Relaxed structures: amorphous SiO2/HfO2 with an oxide layer of 75% Be and 25% Dy

Each slab has the added oxide between SiO2 below and HfO2 above. Learned potentials melted, quenched and relaxed it. DFT then relaxed only its middle, for up to 12 steps.

A slab (Be6Dy2Hf24O105Si24), relaxed in r2SCAN:
161
Lattice="10.5 0 0 0 10.5 0 0 0 28" pbc="T T F"
O 0.8 4.905 5.196
O 2.121 7.28 5.18
O 0.813 2.128 5.541
O 3.674 9.359 5.485
O 4.831 1.484 5.59
O 10.127 7.461 5.551
O 3.021 3.514 5.657
Si 0.868 6.426 5.764
O 6.137 9.443 5.82
Si 1.425 3.586 5.944
O 0.05 10.174 5.954
Si 4.831 10.38 6.064
Si 3.241 7.932 6.152
Si 4.372 2.923 6.345
O 5.405 4.219 6.33
O 4.287 6.705 6.336
Si 9.913 8.779 6.505
O 6.742 6.724 6.573
Si 0.687 0.964 6.691
O 8.355 8.876 6.734
Si 6.857 8.357 6.816
Si 5.452 5.758 6.943
O 2.126 0.716 7.434
O 1.055 6.288 7.382
O 1.073 3.748 7.52
O 2.691 8.242 7.669
O 4.603 10.493 7.656
O 10.264 1.556 7.915
O 4.023 2.496 7.888
O 0.096 8.623 7.967
Si 3.498 0.993 8.286
Si 1.317 7.613 8.272
O 6.269 8.581 8.302
O 5.309 5.519 8.55
Si 0.381 2.865 8.674
O 9.772 3.733 9.493
O 3.244 0.735 9.818
O 1.334 7.265 9.852
Si 6.307 8.787 9.867
O 1.319 2.752 9.999
O 7.757 9.488 10.081
Si 5.622 5.813 10.162
O 6.122 7.319 10.468
O 5.169 9.682 10.553
Si 0.292 3.862 10.835
O 6.887 5.007 10.91
O 4.19 5.655 10.928
O 10.228 8.921 10.938
Si 3.698 10.195 10.949
O 2.579 9.021 11.113
Si 8.933 9.838 11.076
O 9.402 0.877 11.178
Si 1.169 8.178 11.209
O 1.56 4.86 11.432
O 9.713 5.136 11.404
Si 8.155 5.354 11.911
Si 3.12 5.019 11.984
O 3.775 0.545 12.328
O 0.085 2.923 12.276
O 1.161 0.303 12.393
Si 10.401 1.314 12.402
O 3.639 3.586 12.394
O 8.192 6.869 12.445
O 8.188 9.557 12.576
O 0.958 7.492 12.682
Be 8.542 8.068 13.159
Si 2.533 0.239 13.326
O 8.306 4.485 13.285
O 2.814 5.924 13.344
Dy 0.368 5.268 13.376
Be 4.499 3.366 13.553
O 6.005 3.099 13.687
O 9.586 0.92 13.794
O 2.936 9.286 13.921
Be 7.479 3.473 13.992
Si 8.552 10.201 14.094
O 2.104 1.476 14.265
O 9.099 8.662 14.516
Hf 2.284 7.575 14.588
O 3.879 3.224 15.036
O 7.378 0.117 15.064
O 1.225 3.898 15.121
Si 2.341 2.688 15.297
O 7.881 2.733 15.285
O 0.393 6.55 15.374
O 4.502 0.632 15.481
Hf 5.834 2.102 15.45
O 1.014 9.051 15.537
Be 10.22 8.195 15.591
Be 9.171 2.436 16.011
O 3.42 6.717 16.083
O 9.668 1.08 16.739
O 2.126 1.853 16.719
O 5.663 3.625 16.903
O 9.761 3.552 16.944
Hf 0.605 5.083 16.976
O 9.667 8.835 17.074
O 5.943 9.017 17.162
Hf 0.821 10.345 17.166
O 6.214 1.17 17.27
Hf 4.383 5.27 17.266
Dy 7.859 10.256 17.303
Hf 4.486 10.45 17.292
O 2.546 4.379 17.359
O 2.686 9.523 17.36
O 6.447 6.058 17.791
O 9.157 5.981 17.864
Be 7.779 5.279 18.101
O 1.091 6.727 18.2
O 4.17 1.472 18.642
Hf 2.52 2.713 18.619
Hf 9.689 2.433 18.683
Hf 6.089 2.625 18.669
O 4.142 6.664 18.709
Hf 9.745 7.681 18.699
Hf 5.956 7.787 18.699
Hf 2.615 7.986 18.677
O 0.873 1.306 18.795
O 7.981 1.402 18.9
O 7.732 4.019 19.045
O 0.734 3.931 19.102
O 4.384 3.969 19.124
O 7.86 8.688 19.063
O 0.795 9.132 19.089
O 4.379 9.146 19.2
O 2.576 2.739 20.772
O 6.073 2.741 20.774
O 9.575 2.736 20.776
O 2.575 7.987 20.788
O 6.074 7.989 20.789
O 9.574 7.985 20.787
O 2.576 0.013 20.976
O 6.078 0.014 20.978
O 9.576 0.008 20.981
O 2.575 5.266 20.973
O 6.081 5.266 20.978
O 9.578 5.263 20.974
Hf 0.826 4.151 21.258
Hf 4.327 4.154 21.258
Hf 7.828 4.151 21.262
Hf 0.827 9.399 21.272
Hf 4.326 9.401 21.272
Hf 7.825 9.399 21.274
Hf 2.577 1.49 22.358
Hf 6.077 1.489 22.359
Hf 9.577 1.485 22.36
Hf 2.577 6.732 22.368
Hf 6.078 6.734 22.369
Hf 9.578 6.732 22.368
O 0.829 2.78 22.729
O 4.323 2.781 22.729
O 7.822 2.778 22.731
O 0.827 8.027 22.744
O 4.325 8.027 22.744
O 7.822 8.025 22.745
O 0.827 0.341 22.79
O 4.327 0.342 22.789
O 7.827 0.34 22.794
O 0.826 5.585 22.789
O 4.326 5.586 22.788
O 7.832 5.585 22.792

A slab (Be6Dy2Hf24O105Si24), relaxed in r2SCAN:
161
Lattice="10.5 0 0 0 10.5 0 0 0 28" pbc="T T F"
O 8.537 1.519 5.269
O 7.627 9.33 5.305
O 7.318 6.586 5.371
O 8.149 4.062 5.544
O 9.685 7.836 5.501
O 0.241 3.421 5.612
O 1.026 5.926 5.775
Si 9.214 2.897 5.928
O 5.529 4.662 5.916
Si 8.112 7.9 5.935
Si 7.677 0.293 6
Si 7.079 5.138 6.106
O 2.837 4.144 6.163
O 6.146 0.677 6.433
Si 1.261 4.443 6.413
Si 0.442 7.311 6.354
O 1.574 8.473 6.62
Si 4.309 4.074 6.842
O 4.557 2.524 7.154
O 8.451 0.153 7.418
O 9.367 2.627 7.526
O 7.882 7.853 7.556
O 7.405 5.312 7.697
Si 5.653 1.527 7.753
O 10.353 6.924 7.805
O 3.285 7.091 7.917
O 0.984 4.418 8.033
Si 2.449 8.462 8.003
Si 8.473 1.536 8.286
O 4.376 4.827 8.276
O 7.002 2.208 8.356
O 3.362 9.729 8.351
O 2.095 1.795 8.546
Si 7.291 6.694 8.546
O 5.745 7.101 8.694
Si 4.351 6.326 8.852
Si 3.19 0.663 9.099
O 4.79 1.025 9.051
Si 1.417 3.217 9.172
Si 0.032 7.689 9.254
O 1.504 8.311 9.306
O 9.55 8.946 9.516
O 8.966 1.064 9.735
O 7.897 6.669 10.001
O 0.158 3.035 10.119
O 2.631 3.576 10.246
O 4.076 6.442 10.453
O 10.403 6.658 10.519
Si 9.267 10.184 10.518
O 2.694 0.209 10.558
Si 8.97 6.179 11.086
Be 9.764 3.369 11.252
O 8.825 4.595 11.267
O 7.943 9.812 11.351
O 0.074 10.473 11.441
O 5.635 8.403 11.537
Si 1.652 0.259 11.793
O 6.984 2.754 11.81
Si 2.759 3.033 11.772
Si 4.796 7.027 11.808
O 4.289 2.587 12.037
O 1.802 1.81 12.255
Si 6.632 9.485 12.266
O 5.81 0.39 12.491
Si 5.753 2.002 12.463
O 8.516 6.687 12.55
O 5.606 5.848 12.568
O 2.17 4.231 12.735
O 3.543 7.411 12.821
O 10.079 3.129 12.859
Dy 7.279 4.55 12.975
O 2.062 9.781 12.967
Be 0.681 4.189 13.162
Be 2.702 8.556 13.465
Be 8.24 7.796 13.605
O 7.186 8.841 13.621
Be 9.75 1.996 13.77
O 5.888 2.708 14.022
O 0.523 5.522 13.992
Dy 2.765 5.866 14.205
O 9.345 1.115 14.824
O 9.132 7.443 14.85
O 8.68 4.745 14.882
Si 9.771 5.946 14.926
O 2.26 8.011 14.878
O 3.832 1.323 15.03
Si 4.631 2.701 15.05
O 3.849 4.136 15.023
Be 1.377 9.023 15.653
O 10.259 5.972 16.522
O 0.035 9.168 16.464
O 2.411 6.043 16.604
Hf 8.871 1.066 16.746
O 7.66 2.683 16.668
O 5.074 2.777 16.655
O 2.375 9.721 16.652
O 7.856 9.715 16.719
O 10.194 2.781 16.842
O 4.892 6.245 16.751
O 4.883 9.587 16.808
O 2.536 2.675 16.943
O 7.75 6.198 16.88
Hf 3.576 0.84 17.012
Hf 8.805 7.976 16.985
Hf 8.758 4.349 17.081
Hf 3.65 7.896 17.069
Hf 3.574 4.44 17.164
Hf 0.974 6.121 18.244
Hf 6.32 9.728 18.235
Hf 1.036 2.629 18.293
Hf 6.305 2.635 18.291
Hf 6.261 6.207 18.27
Hf 0.967 9.649 18.281
O 2.12 7.868 18.414
O 2.109 0.832 18.536
O 10.082 0.761 18.51
O 7.39 0.952 18.454
O 7.338 4.386 18.546
O 7.329 7.989 18.498
O 2.084 4.465 18.598
O 4.842 0.985 18.651
O 4.838 4.41 18.723
O 10.045 4.532 18.72
O 4.796 7.877 18.734
O 10.049 7.853 18.658
O 0.704 2.653 20.384
O 5.951 2.658 20.363
O 0.702 6.158 20.387
O 5.95 6.162 20.366
O 0.704 9.66 20.386
O 5.949 9.669 20.362
O 3.422 2.66 20.567
O 8.677 2.655 20.572
O 3.42 6.162 20.564
O 8.677 6.158 20.574
O 3.42 9.661 20.565
O 8.676 9.658 20.569
Hf 4.539 0.911 20.846
Hf 4.538 4.411 20.847
Hf 4.537 7.913 20.845
Hf 9.794 0.906 20.866
Hf 9.791 4.406 20.869
Hf 9.793 7.909 20.868
Hf 1.959 2.657 21.966
Hf 7.199 2.656 21.952
Hf 1.959 6.159 21.966
Hf 7.2 6.159 21.953
Hf 1.959 9.659 21.967
Hf 7.2 9.66 21.951
O 0.663 0.911 22.343
O 5.907 0.915 22.323
O 0.662 4.408 22.343
O 5.906 4.413 22.32
O 0.663 7.91 22.343
O 5.907 7.918 22.316
O 3.108 0.908 22.384
O 8.349 0.905 22.385
O 3.106 4.41 22.381
O 8.346 4.406 22.384
O 3.107 7.909 22.383
O 8.347 7.91 22.386

A slab (Be6Dy2Hf24O105Si24), relaxed in r2SCAN:
161
Lattice="10.5 0 0 0 10.5 0 0 0 28" pbc="T T F"
O 0.289 7.352 5.275
O 8.168 8.371 5.274
O 7.539 0.433 5.434
O 5.524 9.154 5.405
O 8.546 5.795 5.483
O 2.95 8.216 5.48
O 7.878 3.098 5.809
Si 9.219 7.242 5.808
Si 7.068 9.426 5.875
O 3.415 0.221 6.136
Si 4.06 9.236 6.135
O 9.895 1.526 6.202
O 10.325 4.081 6.18
Si 1.636 7.568 6.202
Si 8.265 1.59 6.311
O 1.94 2.366 6.329
Si 8.732 4.411 6.302
Si 0.412 2.685 6.745
O 2.099 6.208 6.975
Si 2.875 1.327 7.18
O 9.375 7.399 7.426
O 1.203 8.597 7.392
O 7.112 9.356 7.508
O 4.313 8.902 7.686
O 4.19 2.051 7.826
O 8.316 4.594 7.846
O 7.849 1.303 7.89
O 9.588 9.929 8.139
Si 10.303 8.498 8.189
O 1.874 0.763 8.37
O 0.317 2.795 8.374
O 5.764 4.244 8.375
O 3.12 4.274 8.4
Si 2.657 5.803 8.449
Si 8.041 10.284 8.475
Si 4.426 3.384 8.728
O 3.954 6.67 8.905
Si 7.199 4.552 8.998
Si 4.264 8.234 9.137
Si 1.02 1.775 9.431
O 1.481 5.886 9.535
O 7.076 6.026 9.675
O 0.059 8.117 9.724
O 2.983 8.805 9.968
O 7.644 10.143 10.005
O 5.573 8.525 10.054
O 7.516 3.522 10.197
O 4.572 2.854 10.271
O 2.103 2.486 10.41
O 9.515 5.886 10.447
Si 0.393 6.679 10.379
O 10.429 1.251 10.526
Si 8.034 6.303 10.947
Si 6.851 9.075 10.904
Si 3.458 2.14 11.224
O 3.593 0.48 11.298
O 7.819 7.851 11.342
Si 2.924 9.522 11.396
Si 7.635 3.666 11.82
O 0.918 6.893 11.885
Si 10.064 1.659 12.108
O 1.478 9.449 12.102
O 8.986 2.881 12.186
O 7.753 5.285 12.163
O 6.385 9.84 12.253
O 3.881 8.608 12.433
O 6.333 3.273 12.64
O 9.303 0.355 12.744
O 3.62 2.583 12.759
Si 0.869 8.146 12.896
Be 5.101 9.415 12.928
O 0.816 2.071 13.008
O 9.947 8.454 13.53
Be 3.413 7.738 13.641
O 1.927 7.693 14.041
Be 6.771 10.273 13.961
Si 9.464 9.935 14.072
Hf 5.274 2.615 14.177
O 6.782 1.274 14.336
O 5.365 9.53 14.372
Dy 2.188 2.394 14.624
O 8.007 9.66 14.747
O 0.139 0.021 15.03
O 3.962 1.188 15.04
O 3.915 3.999 14.955
O 4.074 7.366 14.961
Be 5.267 8.3 15.236
Be 2.521 7.622 15.532
Be 7.418 1.954 15.551
O 6.441 3.161 15.904
O 2.331 8.99 16.395
O 8.479 1.327 16.499
O 1.92 3.763 16.537
O 6.008 8.567 16.528
Hf 3.817 5.014 16.624
O 2.174 6.404 16.575
O 2.119 1.102 16.698
O 9.433 3.714 16.657
O 9.391 6.341 16.71
Dy 7.582 4.946 16.799
O 5.602 5.927 16.762
Hf 3.915 10.497 16.75
O 5.771 0.715 16.931
O 9.323 9.164 16.933
Hf 0.599 10.109 16.946
Hf 7.483 10.003 16.995
Hf 0.395 4.971 17.182
O 4.098 3.453 17.933
Hf 5.819 2.265 18.233
Hf 9.148 2.338 18.193
Hf 2.186 2.442 18.235
Hf 5.761 7.42 18.221
O 4.08 8.782 18.218
Hf 9.27 7.618 18.271
Hf 2.4 7.658 18.295
O 7.408 3.454 18.415
O 0.674 8.696 18.448
O 0.342 0.963 18.515
O 7.453 8.678 18.539
O 3.853 1.007 18.609
O 0.478 3.518 18.635
O 7.517 0.896 18.739
O 0.506 6.208 18.746
O 3.888 6.196 18.679
O 7.509 6.204 18.663
O 2.218 2.089 20.348
O 5.714 2.085 20.347
O 9.217 2.083 20.347
O 2.21 7.337 20.342
O 5.717 7.334 20.344
O 9.219 7.334 20.345
O 2.215 4.81 20.538
O 5.717 4.809 20.538
O 9.217 4.806 20.534
O 2.217 10.062 20.539
O 5.716 10.058 20.536
O 9.217 10.058 20.535
Hf 0.467 0.678 20.83
Hf 3.967 0.679 20.831
Hf 7.467 0.676 20.829
Hf 0.465 5.928 20.826
Hf 3.966 5.926 20.826
Hf 7.468 5.925 20.827
Hf 2.216 3.343 21.931
Hf 5.716 3.341 21.93
Hf 9.217 3.341 21.929
Hf 2.215 8.591 21.927
Hf 5.716 8.591 21.926
Hf 9.217 8.59 21.927
O 7.466 2.05 22.298
O 0.467 2.051 22.302
O 3.967 2.051 22.303
O 0.466 7.299 22.3
O 3.962 7.301 22.294
O 7.468 7.3 22.297
O 0.464 4.492 22.356
O 3.966 4.493 22.356
O 7.468 4.492 22.357
O 0.465 9.742 22.356
O 3.967 9.741 22.356
O 7.465 9.741 22.355

A slab (Be6Dy2Hf24O105Si24), relaxed in r2SCAN:
161
Lattice="10.5 0 0 0 10.5 0 0 0 28" pbc="T T F"
O 8.62 4.161 5.288
O 0.747 5.16 5.446
O 5.714 4.137 5.481
O 2.702 7.331 5.574
O 5.277 7.773 5.76
O 3.892 2.138 5.908
O 7.341 6.293 5.897
Si 7.195 4.681 5.959
Si 10.064 4.243 6.108
O 3.81 9.864 6.085
O 3.202 4.806 6.197
Si 2.022 5.938 6.163
Si 4.367 3.67 6.331
Si 3.845 8.242 6.328
O 0.061 2.708 6.457
O 7.486 8.92 6.546
Si 6.628 7.547 6.614
O 9.301 0.423 6.727
Si 3.911 0.792 6.866
Si 8.727 9.537 7.378
O 7.202 4.192 7.497
O 1.394 6.51 7.546
O 9.757 8.275 7.46
Si 9.943 1.676 7.581
O 9.688 4.899 7.559
O 2.667 0.768 7.877
O 5.21 1.019 7.862
O 4.679 3.568 7.92
O 3.847 7.892 7.932
O 6.277 7.185 8.181
Si 0.535 7.675 8.266
Si 8.517 4.153 8.416
O 8.979 2.593 8.533
O 1.433 8.998 8.51
O 0.371 0.977 8.713
Si 5.148 2.332 8.849
O 8.257 10.079 8.828
Si 1.675 0.043 8.914
Si 4.896 7.31 9.039
O 6.555 2.516 9.628
O 8.199 4.978 9.707
O 4.474 5.991 9.81
O 10.49 7.153 9.759
O 4.063 2.253 10.048
O 5.045 8.512 10.156
O 2.185 0.118 10.449
Si 8.593 10.036 10.426
O 8.403 8.443 10.78
O 9.944 0.012 11.133
Si 7.082 2.137 11.124
Si 9.546 7.33 11.092
O 7.53 0.584 11.183
Be 4.844 5.418 11.176
Si 7.814 4.895 11.267
Si 4.326 2.659 11.579
O 8.127 3.282 11.636
O 6.306 5.221 11.61
Si 4.841 8.456 11.731
O 8.9 5.998 11.796
O 3.876 4.164 11.941
Si 2.635 0.194 11.965
O 5.78 2.236 12.095
O 4.08 7.072 12.224
O 3.831 9.637 12.221
O 3.312 1.665 12.377
O 10.404 7.93 12.354
O 6.255 8.471 12.488
Be 2.716 4.242 13.055
O 2.081 5.587 13.108
O 1.625 0.321 13.226
Dy 9.84 0.351 13.287
Si 2.996 6.812 13.41
O 2.019 8.119 13.704
Si 0.371 7.863 13.884
Be 2.742 1.741 13.957
Si 6.584 8.707 14.054
O 2.445 3.246 14.189
O 7.991 9.491 14.237
O 5.262 9.54 14.547
O 10.409 9.204 14.699
Be 5.22 0.597 14.769
O 0.025 6.626 14.811
O 3.758 6.857 14.847
O 6.671 7.351 14.945
O 3.694 1.031 15.04
O 6.494 1.384 14.953
O 10.175 1.66 14.982
Dy 3.172 9.23 15.343
Be 8.979 9.191 15.453
Be 2.376 3.669 15.686
O 3.688 4.076 16.55
O 1.53 5.111 16.546
O 8.858 7.952 16.503
O 8.809 10.394 16.637
Hf 7.037 1.197 16.749
O 1.829 2.484 16.674
Hf 3.402 6.216 16.715
Hf 7.175 6.605 16.667
Hf 10.47 1.413 16.831
O 8.778 5.358 16.757
Hf 0.026 6.582 16.822
O 1.792 7.732 16.8
O 1.866 10.471 16.783
O 5.169 0.04 16.868
O 5.401 5.771 16.989
Hf 3.622 1.465 17.242
O 8.502 2.477 17.18
O 4.091 8.118 17.336
O 5.613 2.425 17.523
O 6.938 7.984 18.166
Hf 1.777 3.912 18.287
Hf 8.895 4.064 18.316
Hf 5.072 4.164 18.256
Hf 1.59 9.203 18.305
Hf 8.748 9.151 18.274
O 0.08 2.813 18.415
Hf 5.309 9.262 18.356
O 10.427 7.985 18.463
O 7.07 0.019 18.73
O 10.489 0.003 18.692
O 0.04 5.328 18.722
O 3.408 2.757 18.776
O 7.021 4.919 18.755
O 3.358 5.452 18.762
O 3.468 10.439 18.795
O 1.73 4.11 20.418
O 5.229 4.115 20.416
O 8.737 4.11 20.418
O 1.733 9.359 20.426
O 5.232 9.364 20.424
O 8.741 9.358 20.427
O 1.729 1.387 20.621
O 5.23 1.389 20.616
O 8.733 1.385 20.62
O 1.731 6.637 20.619
O 5.233 6.641 20.611
O 8.734 6.638 20.616
Hf 3.479 0.275 20.908
Hf 6.981 0.276 20.908
Hf 10.483 0.273 20.912
Hf 3.482 5.527 20.9
Hf 6.982 5.528 20.899
Hf 10.483 5.525 20.904
Hf 1.73 2.864 22.006
Hf 5.23 2.865 22
Hf 8.731 2.862 22.004
Hf 1.733 8.11 22.01
Hf 5.234 8.111 22.006
Hf 8.736 8.109 22.009
O 3.481 1.719 22.43
O 6.979 1.718 22.428
O 10.479 1.717 22.434
O 3.479 4.16 22.375
O 6.979 4.159 22.37
O 10.48 4.158 22.38
O 3.486 6.964 22.428
O 6.983 6.965 22.427
O 10.482 6.963 22.432
O 3.481 9.407 22.382
O 6.984 9.407 22.38
O 10.486 9.405 22.389

A slab (Be6Dy2Hf24O105Si24), relaxed in r2SCAN:
161
Lattice="10.5 0 0 0 10.5 0 0 0 28" pbc="T T F"
O 6.755 5.609 5.466
O 3.919 6.022 5.457
O 9.316 6.219 5.474
O 10.026 8.776 5.473
O 8.464 3.611 5.641
O 1.366 6.71 5.639
O 8.96 0.891 5.855
Si 8.218 5.173 6.04
Si 10.4 7.28 6.041
Si 5.292 5.45 6.14
O 2.693 2.35 6.153
O 5.055 3.831 6.207
O 0.951 0.298 6.321
Si 9.948 10.167 6.323
Si 2.692 6.386 6.491
Si 8.991 2.382 6.56
O 4.995 1.237 6.848
Si 4.161 2.634 6.825
O 0.071 2.704 6.832
Si 1.38 1.749 6.919
O 3.12 7.67 7.385
O 5.401 6.365 7.507
O 5.299 9.043 7.459
O 2.547 5.173 7.584
O 8.339 5.241 7.659
O 10.437 7.407 7.671
O 9.418 9.768 7.821
O 8.08 2.36 7.914
Si 5.199 0.071 7.974
Si 4.609 7.704 8.042
O 3.86 3.095 8.347
O 1.715 1.569 8.482
O 6.625 0.3 8.681
Si 9.597 8.398 8.671
Si 3.162 4.442 8.912
O 8.208 7.57 8.94
O 3.906 0.121 8.952
Si 8.342 5.941 9.1
Si 7.618 1.483 9.21
Si 2.549 0.63 9.584
O 4.937 7.632 9.615
O 4.333 5.155 9.715
O 8.787 0.678 9.926
O 6.926 5.625 9.874
O 1.952 4.234 9.974
O 9.585 5.61 10.055
Si 5.45 6.193 10.195
O 10.04 8.907 10.155
O 7.137 2.546 10.35
O 2.107 9.731 10.373
O 2.685 1.643 10.825
Si 9.529 10.229 10.971
O 0.17 0.708 11.509
Si 1.845 4.217 11.59
Si 9.589 5.489 11.7
Si 7.496 3.117 11.838
O 5.265 6.353 11.796
O 8.827 4.069 11.93
Si 2.412 9.252 11.946
Si 1.552 1.371 11.986
O 0.751 5.41 12.066
O 3.991 8.853 12.152
O 1.175 2.911 12.282
O 3.244 4.543 12.313
O 8.585 9.861 12.26
O 6.07 0.151 12.408
O 6.249 3.92 12.438
O 1.528 8.028 12.439
O 9.079 6.724 12.54
Be 5.032 4.942 12.583
Be 4.908 7.637 12.565
O 2.198 0.148 12.858
O 7.876 1.932 12.941
Be 5.023 9.771 13.027
Si 7.489 0.34 13.094
Be 1.365 6.702 13.139
O 5.747 8.214 13.706
O 4.902 5.221 14.091
Dy 8.008 7.866 14.065
Hf 3.077 4.487 14.454
O 1.893 6.162 14.484
O 4.473 10.167 14.491
O 4.671 2.546 14.607
O 7.608 10.198 14.596
O 1.907 2.983 14.831
Dy 6.542 4.017 14.818
O 7.473 6.027 14.911
Be 5.118 8.783 15.033
Si 4.446 1.11 15.271
O 3.16 1.052 16.304
O 5.624 0.911 16.404
O 8.303 8.171 16.41
O 5.748 8.454 16.391
O 3.073 4.728 16.482
O 3.111 8.246 16.505
O 0.609 8.257 16.516
O 5.651 4.957 16.579
O 0.634 1.113 16.698
O 0.561 4.692 16.686
Hf 1.775 2.916 16.79
Hf 1.871 6.495 16.799
Hf 7.288 10.075 16.807
O 8.023 4.3 16.908
Hf 7.231 6.284 16.909
O 8.051 1.483 16.956
Hf 1.885 9.901 16.982
Be 7.541 2.894 17.757
O 3.429 2.88 18.14
Hf 4.492 4.7 18.102
Hf 4.539 8.218 18.079
Hf 9.8 8.16 18.067
Hf 4.617 1.215 18.187
Hf 9.718 1.244 18.187
Hf 9.717 4.595 18.174
O 3.407 6.46 18.241
O 8.737 9.908 18.236
O 8.729 6.413 18.273
O 3.425 10 18.346
O 6.032 2.88 18.487
O 0.748 6.55 18.526
O 5.949 6.589 18.54
O 6.021 9.98 18.527
O 0.677 2.928 18.574
O 0.736 9.852 18.603
O 8.713 2.925 18.804
O 4.839 1.202 20.233
O 10.089 1.207 20.231
O 4.843 4.703 20.233
O 10.092 4.708 20.232
O 4.845 8.208 20.236
O 10.096 8.2 20.234
O 2.114 1.202 20.427
O 7.364 1.203 20.43
O 2.118 4.703 20.429
O 7.367 4.704 20.427
O 2.123 8.202 20.427
O 7.37 8.201 20.429
Hf 1 2.953 20.714
Hf 6.249 2.953 20.717
Hf 1.002 6.453 20.718
Hf 6.253 6.452 20.718
Hf 1.002 9.95 20.714
Hf 6.251 9.951 20.718
Hf 3.585 1.201 21.816
Hf 8.834 1.203 21.815
Hf 3.585 4.7 21.817
Hf 8.837 4.703 21.817
Hf 3.588 8.201 21.819
Hf 8.839 8.201 21.817
O 2.436 2.95 22.243
O 4.877 2.952 22.186
O 7.686 2.954 22.244
O 10.127 2.955 22.183
O 4.88 6.45 22.187
O 2.439 6.452 22.247
O 7.69 6.452 22.246
O 10.131 6.452 22.189
O 2.438 9.95 22.243
O 4.88 9.953 22.191
O 7.689 9.951 22.244
O 10.129 9.954 22.182

A slab (Be6Dy2Hf24O105Si24), relaxed in r2SCAN:
161
Lattice="10.5 0 0 0 10.5 0 0 0 28" pbc="T T F"
O 10.09 9.16 5.202
O 9.346 1.275 5.286
O 10.116 6.56 5.271
O 9.196 4.045 5.418
O 2.081 8.043 5.511
Si 0.441 7.893 5.783
O 7.469 5.895 5.952
Si 9.2 10.285 5.978
Si 9.087 5.543 6.063
O 4.703 9.292 6.102
O 7.614 9.796 6.074
Si 9.341 2.633 6.207
O 5.853 1.203 6.268
O 4.55 5.86 6.258
Si 3.198 8.731 6.583
Si 6.062 10.117 6.613
O 5.995 3.833 6.729
Si 6.083 5.442 6.725
O 0.166 2.857 7.109
Si 6.465 2.39 7.211
O 8.076 2.392 7.186
O 2.293 9.936 7.178
O 0.282 7.858 7.425
O 10.027 10.475 7.383
O 1.754 5.787 7.526
Si 3.392 6.002 7.46
O 3.554 2.323 7.606
O 9.614 5.577 7.639
O 3.493 7.612 7.736
Si 1.002 10.329 8.077
O 6.267 6.156 8.168
Si 0.398 6.431 8.235
O 6.15 9.936 8.23
O 3.85 4.76 8.429
O 1.461 1.271 8.659
O 6.029 2.026 8.729
Si 0.568 2.601 8.651
Si 3.23 3.273 8.759
O 1.624 3.645 9.244
Si 6.37 0.575 9.349
O 0.955 9.645 9.563
O 9.948 2.321 9.8
Si 6.465 6.311 9.763
O 0.171 6.488 9.781
O 7.899 0.551 9.882
O 7.918 7.042 10.021
O 3.528 2.523 10.332
O 5.272 7.193 10.431
O 6.524 4.844 10.512
O 5.396 0.507 10.635
O 2.546 7.686 10.593
Si 8.825 1.556 10.73
Si 9.397 6.905 10.685
Be 1.38 8.687 10.704
Dy 1.365 1.186 11.09
Si 4.569 1.739 11.285
Si 3.918 7.41 11.334
O 8.003 2.759 11.422
O 9.947 8.228 11.388
Si 6.808 3.806 11.71
O 9.314 5.625 11.688
O 9.717 0.695 11.753
O 5.516 2.849 12.012
O 1.645 9.687 12.096
O 3.577 0.871 12.299
O 3.821 6.102 12.311
O 4.147 8.711 12.37
Si 3.111 9.857 12.806
O 1.211 2.149 12.976
O 7.316 4.679 13.043
Si 8.644 5.657 13.129
Dy 9.54 9.399 13.1
O 8.541 7.172 13.721
O 7.708 10.21 13.996
Hf 3.458 5.391 14.058
O 1.816 4.367 14.243
O 9.616 5.025 14.287
Si 1.407 2.796 14.4
O 4.833 4.057 14.443
O 2.865 9.927 14.437
O 0.438 8.386 14.676
O 5.053 1.29 14.997
Be 1.771 8.972 15.221
Be 3.525 0.707 15.32
O 2.574 2.047 15.299
O 10.466 2.505 15.284
O 6.976 2.694 15.294
O 3.521 6.903 15.303
Si 5.336 2.875 15.392
Hf 8.728 3.62 15.537
Hf 9.69 6.982 15.512
Hf 6.894 0.263 15.579
O 8.496 8.366 16.204
O 8.434 5.393 16.445
O 8.758 0.833 16.457
Be 10.237 1.421 16.485
O 5.662 9.206 16.567
O 2.096 8.832 16.725
O 3.637 0.462 16.88
O 4.735 3.33 16.89
O 1.65 3.984 16.989
Hf 3.876 7.853 16.988
O 0.321 6.637 17.335
O 0.945 1.15 17.427
Hf 2.778 2.365 17.444
Be 7.981 1.675 17.545
O 8.671 3.068 17.468
O 5.701 6.563 17.49
Hf 7.122 7.955 17.59
O 6.542 1.161 17.684
O 3.302 6.312 18.144
Be 10.038 7.666 18.272
Hf 4.931 4.908 18.436
Hf 1.531 5.26 18.387
Hf 1.78 10.086 18.401
Hf 5.009 0.112 18.492
Hf 8.575 4.913 18.494
O 8.619 6.987 18.519
O 3.569 9.033 18.839
O 0.129 8.937 18.88
O 3.247 3.892 18.974
O 6.743 4.202 18.951
O 10.356 4.271 19.039
O 6.597 9.174 19
O 3.257 1.194 19.059
O 1.568 5.162 20.624
O 5.084 5.159 20.626
O 8.572 5.165 20.627
O 1.573 10.415 20.627
O 5.084 10.409 20.631
O 8.584 10.414 20.629
O 1.573 2.639 20.817
O 5.076 2.633 20.815
O 8.574 2.638 20.82
O 1.579 7.889 20.813
O 5.081 7.886 20.819
O 8.58 7.887 20.824
Hf 3.325 3.752 21.105
Hf 6.825 3.756 21.11
Hf 10.322 3.757 21.108
Hf 3.33 9.005 21.11
Hf 6.832 9.005 21.113
Hf 10.329 9.009 21.111
Hf 1.574 1.172 22.209
Hf 5.077 1.171 22.21
Hf 8.576 1.171 22.21
Hf 1.576 6.422 22.204
Hf 5.078 6.419 22.207
Hf 8.578 6.419 22.211
O 3.325 2.321 22.635
O 6.822 2.322 22.639
O 10.324 2.323 22.637
O 3.326 5.129 22.569
O 6.827 5.13 22.583
O 10.323 5.131 22.579
O 3.326 7.569 22.635
O 6.827 7.571 22.641
O 10.332 7.572 22.637
O 3.326 10.38 22.578
O 6.833 10.381 22.582
O 10.329 10.381 22.584
